Relaxed surfaces of Ir (P-3m1)

Miller indices refer to the conventional cell with roughly a = 2.7 Å, c = 24.4 Å. A slab's termination, or an adsorbate's site, needn't be the most stable one. Unless it was free, the lattice is the bulk crystal's, which may come from another functional.

A (01-14) slab (Ir55), relaxed in r2SCAN:
55
Lattice="2.7181 0 0 0 26.1871 0 0 0 23.7609" pbc="T T F"
Ir 0 10.867 7.25
Ir 0 6.207 7.35
Ir 1.359 8.583 7.282
Ir 1.359 3.855 7.41
Ir 0 1.507 7.474
Ir 1.359 25.334 7.537
Ir 0 22.985 7.602
Ir 0 18.265 7.734
Ir 1.359 20.622 7.671
Ir 0 13.588 7.843
Ir 1.359 15.905 7.795
Ir 1.359 11.774 9.334
Ir 0 9.407 9.449
Ir 1.359 7.059 9.495
Ir 1.359 2.349 9.625
Ir 0 4.703 9.557
Ir 0 -0.002 9.685
Ir 0 21.478 9.815
Ir 1.359 23.831 9.754
Ir 1.359 19.119 9.878
Ir 1.359 14.401 10.007
Ir 0 16.763 9.951
Ir 1.359 10.258 11.634
Ir 0 12.616 11.564
Ir 0 7.914 11.684
Ir 0 3.201 11.816
Ir 1.359 5.553 11.755
Ir 1.359 0.846 11.88
Ir 0 24.679 11.945
Ir 1.359 22.327 12.006
Ir 1.359 17.621 12.127
Ir 0 19.966 12.077
Ir 0 15.264 12.197
Ir 0 11.116 13.809
Ir 1.359 13.479 13.754
Ir 0 6.402 13.946
Ir 1.359 8.761 13.883
Ir 1.359 4.049 14.007
Ir 0 1.694 14.076
Ir 1.359 25.531 14.136
Ir 0 23.177 14.204
Ir 0 18.472 14.312
Ir 1.359 20.821 14.265
Ir 1.359 16.106 14.427
Ir 0 14.291 15.918
Ir 0 9.615 16.027
Ir 1.359 11.974 15.966
Ir 1.359 7.257 16.09
Ir 1.359 2.546 16.224
Ir 0 4.895 16.159
Ir 0 0.186 16.286
Ir 0 21.673 16.411
Ir 1.359 24.024 16.351
Ir 0 17.013 16.511
Ir 1.359 19.296 16.479
